Relaxed structures from a DFT study of Re on Zr's site at the I2 stacking fault on (0001) in Zr (P63/mmc)

They can include metastable forms and reference structures, such as a clean host or a free molecule. Learned potentials proposed many of the starting structures, and made any amorphous part.

A guest at one site (ReZr119), relaxed in r2SCAN:
120
Lattice="9.7341 -5.62 0 0 11.24 0 -1.6224 -0.9367 25.819" pbc="T T T"
Zr 6.465 -3.769 2.558
Zr 1.597 -0.964 2.582
Zr 8.06 -0.967 2.575
Zr 4.819 -0.94 2.579
Zr 3.189 1.841 2.581
Zr 6.458 1.841 2.565
Zr -0.036 1.865 2.582
Zr 1.595 4.644 2.579
Zr 4.823 4.672 2.565
Zr 8.066 4.657 2.56
Zr -0.031 7.483 2.558
Zr 3.193 7.463 2.575
Zr 4.807 -2.832 5.125
Zr 4.801 2.772 5.133
Zr 8.042 2.763 5.13
Zr -0.049 5.579 5.125
Zr 6.414 5.583 5.13
Zr 8.07 -2.858 5.164
Zr -0.058 -0.034 5.161
Zr 3.172 -0.041 5.199
Zr 6.414 -0.044 5.172
Zr 1.55 2.767 5.199
Zr 3.169 5.576 5.172
Zr 1.56 8.418 5.164
Zr 6.353 -3.756 7.679
Zr 8.038 -0.963 7.724
Zr 6.391 1.846 7.724
Zr 4.794 4.612 7.724
Zr 8.078 4.664 7.676
Zr -0.076 7.38 7.679
Zr 3.185 7.443 7.724
Zr 1.426 -0.958 7.85
Zr 4.728 -0.985 7.79
Zr -0.117 1.714 7.85
Zr 3.183 1.838 7.77
Zr 1.511 4.587 7.79
Re -0.057 -0.033 10.22
Zr 8.13 2.881 10.219
Zr 6.56 5.6 10.219
Zr 4.83 -2.846 10.318
Zr 7.994 -2.723 10.27
Zr 6.378 0.023 10.314
Zr 4.778 2.759 10.337
Zr 3.209 5.512 10.314
Zr -0.049 5.606 10.318
Zr 1.638 8.285 10.27
Zr 2.959 -0.078 10.407
Zr 1.412 2.601 10.407
Zr 8.371 -4.641 12.605
Zr 0.166 9.57 12.605
Zr 8.211 1.061 12.826
Zr 5.024 6.58 12.826
Zr 3.381 -1.861 12.926
Zr 6.609 -1.802 12.919
Zr 4.957 0.97 12.912
Zr 3.318 3.808 12.912
Zr 6.569 3.793 12.876
Zr 0.079 3.859 12.926
Zr 1.744 6.624 12.919
Zr 1.785 1.031 13.066
Zr 6.604 -3.755 15.398
Zr 8.245 4.76 15.357
Zr 0.05 7.596 15.398
Zr 1.696 -0.958 15.469
Zr 4.91 -0.886 15.494
Zr 8.211 -0.841 15.483
Zr 0.018 1.948 15.469
Zr 3.349 1.934 15.522
Zr 6.573 1.898 15.468
Zr 1.687 4.695 15.494
Zr 4.931 4.743 15.468
Zr 3.377 7.531 15.483
Zr 8.153 -4.666 18.027
Zr 6.546 -1.858 18.029
Zr 6.55 3.781 18.027
Zr 1.664 6.598 18.029
Zr 0.036 9.394 18.027
Zr 3.295 -1.841 18.086
Zr 1.665 0.961 18.056
Zr 4.936 0.964 18.08
Zr 8.173 0.974 18.063
Zr 0.053 3.774 18.086
Zr 3.303 3.792 18.08
Zr 4.93 6.591 18.063
Zr 6.521 -3.723 20.623
Zr 1.643 -0.915 20.638
Zr 4.906 -0.929 20.641
Zr 8.126 -0.923 20.636
Zr 0.029 1.88 20.638
Zr 3.258 1.881 20.637
Zr 6.519 1.903 20.638
Zr 1.648 4.713 20.641
Zr 4.908 4.694 20.638
Zr 8.134 4.696 20.615
Zr 0.036 7.509 20.623
Zr 3.263 7.499 20.636
Zr 8.114 -4.688 23.215
Zr 3.247 -1.874 23.224
Zr 6.498 -1.871 23.223
Zr 1.627 0.94 23.227
Zr 4.868 0.941 23.22
Zr 8.118 0.934 23.217
Zr 0.001 3.749 23.224
Zr 3.249 3.746 23.22
Zr 6.501 3.754 23.222
Zr 1.628 6.563 23.223
Zr 4.868 6.564 23.217
Zr -0.002 9.371 23.215
Zr 6.476 -3.759 25.801
Zr 1.604 -0.947 25.809
Zr 4.85 -0.95 25.806
Zr 8.095 -0.946 25.812
Zr -0.018 1.863 25.809
Zr 3.226 1.862 25.811
Zr 6.472 1.863 25.797
Zr 1.602 4.675 25.806
Zr 4.849 4.674 25.797
Zr 8.1 4.676 25.815
Zr -0.018 7.488 25.801
Zr 3.228 7.483 25.812

A guest at one site (ReZr119), relaxed in r2SCAN:
120
Lattice="9.7341 -5.62 0 0 11.24 0 -1.6224 -0.9367 25.819" pbc="T T T"
Zr 0.024 0.014 0.015
Zr 3.251 -0.001 0.007
Zr 1.625 2.816 0.007
Zr 8.113 -0.949 2.54
Zr 3.234 7.501 2.54
Zr 6.517 -3.748 2.584
Zr 1.658 -0.925 2.615
Zr 4.865 -0.903 2.582
Zr 0.028 1.898 2.615
Zr 3.256 1.88 2.593
Zr 6.527 1.879 2.555
Zr 1.651 4.665 2.582
Zr 4.891 4.713 2.555
Zr 8.118 4.687 2.597
Zr 0.012 7.518 2.584
Zr 4.875 -2.798 5.096
Zr 6.55 0.002 5.111
Zr 4.895 2.826 5.059
Zr 0.014 5.621 5.096
Zr 3.277 5.671 5.111
Zr 8.13 -2.787 5.162
Zr -0.003 -0.002 5.175
Zr 8.101 2.795 5.181
Zr 6.471 5.618 5.181
Zr 1.651 8.435 5.162
Zr 3.326 0.112 5.311
Zr 1.76 2.824 5.311
Zr 6.374 -3.823 7.72
Zr 4.9 -1.113 7.707
Zr 1.543 -0.971 7.701
Zr 8.062 -0.898 7.726
Re 2.758 1.593 7.704
Zr 5.908 1.698 7.733
Zr -0.07 1.822 7.701
Zr 4.425 4.268 7.733
Zr 7.928 4.577 7.726
Zr 1.487 4.8 7.707
Zr -0.124 7.432 7.72
Zr 3.253 7.431 7.726
Zr 3.329 0.105 10.086
Zr 1.755 2.831 10.086
Zr 0.002 0.001 10.245
Zr 8.137 -2.815 10.265
Zr 6.525 -0.009 10.334
Zr 8.11 2.782 10.262
Zr 6.465 5.632 10.262
Zr 3.255 5.656 10.334
Zr 1.63 8.454 10.265
Zr 4.885 -2.806 10.353
Zr 4.914 2.837 10.408
Zr 0.012 5.633 10.353
Zr 3.273 -1.836 12.835
Zr 1.666 0.962 12.785
Zr 0.046 3.752 12.835
Zr 8.132 -4.682 12.861
Zr 6.544 -1.875 12.901
Zr 4.879 0.92 12.891
Zr 8.12 0.974 12.906
Zr 3.236 3.765 12.891
Zr 6.511 3.759 12.898
Zr 4.904 6.546 12.906
Zr 1.648 6.605 12.901
Zr 0.011 9.384 12.861
Zr 1.646 -0.91 15.434
Zr 0.035 1.881 15.434
Zr 6.525 -3.747 15.481
Zr 4.889 -0.937 15.471
Zr 8.151 -0.93 15.469
Zr 3.251 1.877 15.457
Zr 6.498 1.88 15.483
Zr 1.633 4.703 15.471
Zr 4.878 4.688 15.483
Zr 8.14 4.699 15.473
Zr 0.018 7.525 15.481
Zr 3.27 7.524 15.469
Zr 1.633 0.943 18.047
Zr 8.134 -4.669 18.063
Zr 3.255 -1.856 18.054
Zr 6.506 -1.862 18.064
Zr 4.884 0.947 18.066
Zr 8.132 0.944 18.067
Zr 0.02 3.747 18.054
Zr 3.262 3.756 18.066
Zr 6.51 3.759 18.068
Zr 1.641 6.566 18.064
Zr 4.884 6.57 18.067
Zr 0.024 9.379 18.063
Zr 6.507 -3.736 20.645
Zr 1.637 -0.923 20.641
Zr 4.885 -0.93 20.64
Zr 8.127 -0.931 20.639
Zr 0.02 1.879 20.641
Zr 3.256 1.88 20.636
Zr 6.505 1.886 20.644
Zr 1.637 4.695 20.64
Zr 4.886 4.691 20.644
Zr 8.127 4.692 20.642
Zr 0.018 7.504 20.645
Zr 3.258 7.504 20.639
Zr 8.129 -4.681 23.229
Zr 3.252 -1.867 23.226
Zr 6.505 -1.864 23.229
Zr 1.637 0.945 23.233
Zr 4.879 0.949 23.22
Zr 8.127 0.941 23.227
Zr 0.009 3.75 23.226
Zr 3.261 3.751 23.22
Zr 6.513 3.761 23.236
Zr 1.638 6.566 23.229
Zr 4.878 6.568 23.227
Zr 0.011 9.381 23.229
Zr 6.514 -3.755 25.806
Zr 3.268 -3.734 25.813
Zr 4.869 -0.928 25.794
Zr 3.258 1.881 25.806
Zr 6.506 1.88 25.807
Zr -1.599 4.697 25.813
Zr 1.63 4.681 25.794
Zr 4.881 4.694 25.807
Zr 0.005 7.518 25.806

A guest at one site (ReZr119), relaxed in r2SCAN:
120
Lattice="9.7341 -5.62 0 0 11.24 0 -1.6224 -0.9367 25.819" pbc="T T T"
Zr 4.871 -2.79 0.032
Zr 0.015 0.009 0.023
Zr 0.02 5.613 0.032
Zr 4.674 2.698 0.321
Re 2.821 1.629 2.28
Zr 4.883 -0.729 2.547
Zr 1.81 4.593 2.547
Zr 6.532 -3.704 2.568
Zr 8.15 -0.97 2.561
Zr 1.631 -0.907 2.567
Zr 6.61 1.825 2.571
Zr 0.03 1.866 2.567
Zr 8.102 4.678 2.568
Zr 4.885 4.812 2.571
Zr 0.058 7.509 2.568
Zr 3.234 7.543 2.561
Zr 4.697 2.712 4.824
Zr 4.85 -2.779 5.084
Zr 3.246 0.034 5.082
Zr 1.653 2.794 5.082
Zr 8.094 2.817 5.139
Zr 0.018 5.59 5.084
Zr 6.487 5.601 5.139
Zr 8.12 -2.825 5.159
Zr -0.027 -0.016 5.157
Zr 6.512 -0.028 5.154
Zr 3.232 5.653 5.154
Zr 1.613 8.445 5.159
Zr 3.271 1.889 7.623
Zr 6.462 -3.741 7.696
Zr 4.846 -0.963 7.717
Zr 1.629 -0.917 7.712
Zr 8.122 -0.921 7.721
Zr 0.02 1.87 7.712
Zr 6.438 1.903 7.659
Zr 4.867 4.624 7.659
Zr 1.589 4.679 7.717
Zr 8.135 4.697 7.74
Zr -0.009 7.467 7.696
Zr 3.263 7.494 7.721
Zr 4.866 -2.81 10.311
Zr 8.106 -2.816 10.286
Zr -0.003 -0.002 10.328
Zr 3.241 0.009 10.288
Zr 6.489 0.007 10.29
Zr 1.628 2.803 10.288
Zr 4.859 2.805 10.258
Zr 8.103 2.799 10.285
Zr -0.001 5.619 10.311
Zr 3.251 5.616 10.29
Zr 6.475 5.618 10.285
Zr 1.614 8.428 10.286
Zr 8.11 -4.677 12.891
Zr 3.246 -1.866 12.889
Zr 6.5 -1.863 12.886
Zr 1.634 0.943 12.897
Zr 4.872 0.944 12.885
Zr 8.119 0.941 12.894
Zr 0.007 3.744 12.889
Zr 3.253 3.747 12.885
Zr 6.495 3.75 12.874
Zr 1.636 6.56 12.886
Zr 4.874 6.561 12.894
Zr 0.005 9.362 12.891
Zr 6.495 -3.735 15.485
Zr 1.628 -0.928 15.483
Zr 4.878 -0.931 15.479
Zr 8.117 -0.936 15.484
Zr 0.01 1.874 15.483
Zr 3.251 1.877 15.49
Zr 6.495 1.883 15.478
Zr 1.633 4.69 15.479
Zr 4.878 4.684 15.478
Zr 8.112 4.684 15.479
Zr 0.012 7.492 15.485
Zr 3.248 7.497 15.484
Zr 8.118 -4.674 18.072
Zr 3.252 -1.862 18.069
Zr 6.486 -1.873 18.081
Zr 1.627 0.939 18.095
Zr 4.876 0.938 18.084
Zr 8.113 0.948 18.075
Zr 0.014 3.748 18.069
Zr 6.487 3.745 18.077
Zr 3.25 3.753 18.084
Zr 1.621 6.553 18.081
Zr 4.878 6.552 18.075
Zr 0.011 9.367 18.072
Zr 8.123 -0.933 20.635
Zr 8.118 4.687 20.632
Zr 3.254 7.501 20.635
Zr 6.485 -3.754 20.66
Zr 1.626 -0.942 20.652
Zr 4.868 -0.919 20.662
Zr -0.003 1.879 20.652
Zr 3.259 1.882 20.683
Zr 6.483 1.865 20.663
Zr 1.638 4.675 20.662
Zr 4.857 4.682 20.663
Zr -0.008 7.493 20.66
Zr 8.112 -4.701 23.225
Zr 3.259 -1.901 23.221
Zr 6.516 -1.868 23.225
Zr 8.097 0.913 23.245
Zr -0.017 3.773 23.221
Zr 6.519 3.764 23.221
Zr 1.64 6.577 23.225
Zr 4.839 6.556 23.245
Zr -0.015 9.375 23.225
Zr 1.654 0.955 23.256
Zr 4.826 0.967 23.298
Zr 3.25 3.696 23.298
Zr 6.496 -3.759 25.788
Zr 4.923 -0.954 25.783
Zr 1.615 -0.931 25.79
Zr 0.002 1.864 25.79
Zr 6.484 1.892 25.804
Zr 1.635 4.74 25.783
Zr 4.881 4.669 25.804
Zr -0.007 7.505 25.788

A guest at one site (ReZr119), relaxed in r2SCAN:
120
Lattice="9.7341 -5.62 0 0 11.24 0 -1.6224 -0.9367 25.819" pbc="T T T"
Re 0.462 0.267 0.266
Zr 8.301 4.793 2.221
Zr 8.113 -0.953 2.509
Zr 3.23 1.865 2.504
Zr 6.48 1.891 2.548
Zr 4.878 4.666 2.548
Zr 3.231 7.503 2.509
Zr 6.436 -3.729 2.572
Zr 1.623 -0.926 2.557
Zr 4.867 -0.925 2.567
Zr 0.009 1.869 2.557
Zr 1.632 4.677 2.567
Zr -0.011 7.438 2.572
Zr 4.843 -2.815 5.13
Zr 8.098 -2.785 5.129
Zr -0.032 -0.019 5.091
Zr 3.242 0.017 5.123
Zr 6.518 0.002 5.107
Zr 1.636 2.799 5.123
Zr 4.836 2.792 5.127
Zr 8.106 2.863 5.05
Zr -0.017 5.602 5.13
Zr 3.261 5.644 5.107
Zr 6.533 5.588 5.05
Zr 1.638 8.405 5.129
Zr 6.489 -3.769 7.7
Zr 1.627 -0.947 7.709
Zr 4.867 -0.927 7.7
Zr 8.097 -0.95 7.722
Zr -0.006 1.883 7.709
Zr 3.232 1.866 7.722
Zr 6.499 1.872 7.698
Zr 1.631 4.678 7.7
Zr 4.871 4.693 7.698
Zr 8.093 4.672 7.674
Zr -0.019 7.504 7.7
Zr 3.226 7.488 7.722
Zr 4.862 -2.81 10.29
Zr 8.1 -2.817 10.307
Zr -0.01 -0.006 10.274
Zr 3.235 -0.008 10.301
Zr 6.479 -0.003 10.299
Zr 1.61 2.805 10.301
Zr 4.861 2.807 10.293
Zr 8.102 2.807 10.29
Zr -0.003 5.616 10.29
Zr 3.237 5.612 10.299
Zr 6.482 5.613 10.29
Zr 1.611 8.423 10.307
Zr 8.116 -4.688 12.892
Zr 3.25 -1.875 12.895
Zr 6.489 -1.872 12.898
Zr 1.62 0.935 12.89
Zr 4.868 0.94 12.893
Zr 8.116 0.94 12.887
Zr 3.248 3.746 12.893
Zr 6.489 3.747 12.901
Zr 0.001 3.753 12.895
Zr 1.624 6.556 12.898
Zr 4.872 6.559 12.887
Zr -0.002 9.372 12.892
Zr 6.491 -3.754 15.481
Zr 1.621 -0.944 15.483
Zr 4.861 -0.93 15.491
Zr 8.119 -0.928 15.486
Zr -0.007 1.875 15.483
Zr 3.249 1.876 15.482
Zr 6.49 1.87 15.491
Zr 1.625 4.674 15.491
Zr 4.864 4.685 15.491
Zr 8.115 4.685 15.493
Zr -0.006 7.499 15.481
Zr 3.256 7.495 15.486
Zr 8.111 -4.693 18.09
Zr 3.241 -1.87 18.085
Zr 6.484 -1.879 18.065
Zr 1.617 0.934 18.058
Zr 4.877 0.939 18.085
Zr 8.102 0.944 18.081
Zr 0.001 3.742 18.085
Zr 6.488 3.746 18.107
Zr 3.251 3.754 18.085
Zr 4.868 6.545 18.081
Zr 1.614 6.555 18.065
Zr -0.009 9.371 18.09
Zr 6.501 -3.731 20.645
Zr 8.094 -0.941 20.635
Zr 3.225 1.862 20.627
Zr 0.019 7.496 20.645
Zr 3.232 7.48 20.635
Zr 1.597 -0.942 20.654
Zr 4.881 -0.942 20.663
Zr -0.017 1.854 20.654
Zr 6.487 1.917 20.691
Zr 1.625 4.697 20.663
Zr 4.903 4.659 20.691
Zr 8.084 4.667 20.728
Zr 3.228 -1.863 23.197
Zr 1.637 0.945 23.2
Zr 4.867 0.946 23.218
Zr 8.119 0.899 23.196
Zr 0.001 3.727 23.197
Zr 3.253 3.742 23.218
Zr 4.838 6.582 23.196
Zr 8.094 -4.729 23.275
Zr 6.5 -1.91 23.258
Zr 1.596 6.584 23.258
Zr -0.049 9.374 23.275
Zr 6.616 3.82 23.466
Zr 6.472 -3.928 25.81
Zr 3.212 -3.719 25.793
Zr 4.835 -0.975 25.789
Zr 1.603 -0.93 25.789
Zr 6.485 1.764 25.778
Zr -0.004 1.854 25.789
Zr 3.262 1.883 25.784
Zr -1.615 4.641 25.793
Zr 1.573 4.675 25.789
Zr 4.771 4.734 25.778
Zr -0.166 7.569 25.81
